Relaxed surfaces of NaTe2ClO4 (P4/mmm)

Miller indices refer to the conventional cell with roughly a = 3.7 Å, c = 9.1 Å. A slab's termination, or an adsorbate's site, needn't be the most stable one. Unless it was free, the lattice is the bulk crystal's, which may come from another functional.

A (001) slab (4 Cl, 4 Na, 16 O and 8 Te atoms), relaxed in r2SCAN+rVV10:
32
Lattice="5.1084 0 0 0 5.1084 0 0 0 32.9284" pbc="T T F"
Cl 0 0 7.616
Te 2.554 0 9.447
Te 0 2.554 9.447
O 1.291 1.291 10.342
O 3.818 1.291 10.342
O 1.291 3.818 10.342
O 3.818 3.818 10.342
Na 0 0 11.929
Na 2.554 2.554 11.94
O 1.277 1.277 13.524
O 3.832 1.277 13.524
O 1.277 3.832 13.524
O 3.832 3.832 13.524
Te 2.554 0 14.411
Te 0 2.554 14.411
Cl 0 0 16.465
Cl 2.554 2.554 16.463
Te 2.554 0 18.518
Te 0 2.554 18.518
O 1.278 1.278 19.405
O 3.831 1.278 19.405
O 1.278 3.831 19.405
O 3.831 3.831 19.405
Na 0 0 20.988
Na 2.554 2.554 20.999
O 1.263 1.263 22.587
O 3.845 1.263 22.587
O 1.263 3.845 22.587
O 3.845 3.845 22.587
Te 2.554 0 23.482
Te 0 2.554 23.482
Cl 2.554 2.554 25.313

A (001) slab (6 Cl, 6 Na, 24 O and 12 Te atoms), relaxed in r2SCAN+rVV10 with the first 18 atoms held:
48
Lattice="5.1084 0 0 0 5.1084 0 0 0 41.9826" pbc="T T F"
Cl 0 0 16.464
Cl 2.554 2.554 16.464
Te 2.554 0 18.516
Te 0 2.554 18.516
O 1.277 1.277 19.403
O 3.831 1.277 19.403
O 1.277 3.831 19.403
O 3.831 3.831 19.403
Na 0 0 20.991
Na 2.554 2.554 20.991
O 1.277 1.277 22.579
O 3.831 1.277 22.579
O 1.277 3.831 22.579
O 3.831 3.831 22.579
Te 2.554 0 23.466
Te 0 2.554 23.466
Cl 0 0 25.518
Cl 2.554 2.554 25.518
Cl 0 0 7.616
Te 2.554 0 9.447
Te 0 2.554 9.447
O 1.291 1.291 10.342
O 3.818 1.291 10.342
O 1.291 3.818 10.342
O 3.818 3.818 10.342
Na 0 0 11.929
Na 2.554 2.554 11.94
O 1.277 1.277 13.524
O 3.832 1.277 13.524
O 1.277 3.832 13.524
O 3.832 3.832 13.524
Te 2.554 0 14.411
Te 0 2.554 14.411
Te 2.554 0 27.572
Te 0 2.554 27.572
O 1.278 1.278 28.459
O 3.831 1.278 28.459
O 1.278 3.831 28.459
O 3.831 3.831 28.459
Na 0 0 30.043
Na 2.554 2.554 30.053
O 1.263 1.263 31.641
O 3.845 1.263 31.641
O 1.263 3.845 31.641
O 3.845 3.845 31.641
Te 2.554 0 32.536
Te 0 2.554 32.536
Cl 2.554 2.554 34.367
